Relaxed surfaces of NiZnSb (F-43m)

Miller indices refer to the conventional cell with roughly a = 5.9 Å. A slab's termination, or an adsorbate's site, needn't be the most stable one. Unless it was free, the lattice is the bulk crystal's, which may come from another functional.

A (110) slab (4 Ni, 4 Sb and 4 Zn atoms), relaxed in RPBE:
12
Lattice="4.2538 0 0 0 6.0158 0 0 0 20.6607" pbc="T T F"
Sb 2.127 4.527 6.987
Zn 2.127 1.372 7.343
Ni 0 5.954 7.311
Ni 2.127 3.104 9.229
Sb 0 1.574 9.279
Zn 0 4.525 9.287
Ni 0 0.096 11.432
Zn 2.127 1.517 11.374
Sb 2.127 4.582 11.382
Ni 2.127 2.946 13.35
Zn 0 4.38 13.317
Sb 0 1.519 13.673

A (110) slab with CO added as an adsorbate (1 C, 8 Ni, 1 O, 8 Sb and 8 Zn atoms), relaxed in RPBE with the first 12 atoms held:
26
Lattice="4.2538 6.0158 0 -4.2538 6.0158 0 0 0 20.6607" pbc="T T F"
Sb -2.127 4.527 5.737
Sb 2.127 4.527 5.737
Ni 0 5.954 6.061
Zn -2.127 7.388 6.093
Zn 2.127 7.388 6.093
Ni 0 11.97 6.061
Sb 0 1.574 8.029
Ni -2.127 3.104 7.979
Ni 2.127 3.104 7.979
Zn 0 4.525 8.037
Sb 0 7.59 8.029
Zn 0 10.541 8.037
Sb -2.127 4.608 10.1
Sb 2.127 4.583 10.124
Zn 2.127 7.521 10.098
Ni 0.021 0.108 10.172
Ni -0.021 6.123 10.172
Zn -2.127 7.653 10.33
Zn -0.032 4.412 12.042
Zn 0.031 10.427 12.041
Ni 2.127 8.971 12.05
Sb -0.009 1.521 12.383
Ni 2.127 3.171 12.42
Sb 0.009 7.537 12.383
C 2.128 3.828 14.068
O 2.128 4.197 15.169

A (110) slab (8 Ni, 8 Sb and 8 Zn atoms), relaxed in RPBE with the first 12 atoms held:
24
Lattice="4.2538 6.0158 0 -4.2538 6.0158 0 0 0 20.6607" pbc="T T F"
Sb -2.127 4.527 5.737
Sb 2.127 4.527 5.737
Ni 0 5.954 6.061
Zn -2.127 7.388 6.093
Zn 2.127 7.388 6.093
Ni 0 11.97 6.061
Sb 0 1.574 8.029
Ni -2.127 3.104 7.979
Ni 2.127 3.104 7.979
Zn 0 4.525 8.037
Sb 0 7.59 8.029
Zn 0 10.541 8.037
Sb -2.127 4.583 10.125
Sb 2.127 4.583 10.125
Zn -2.127 7.54 10.128
Zn 2.127 7.54 10.126
Ni 0 0.099 10.177
Ni 0 6.115 10.177
Zn 0 4.398 12.077
Ni -2.127 8.976 12.102
Ni 2.127 8.975 12.102
Zn 0 10.413 12.077
Sb 0 1.521 12.412
Sb 0 7.536 12.412
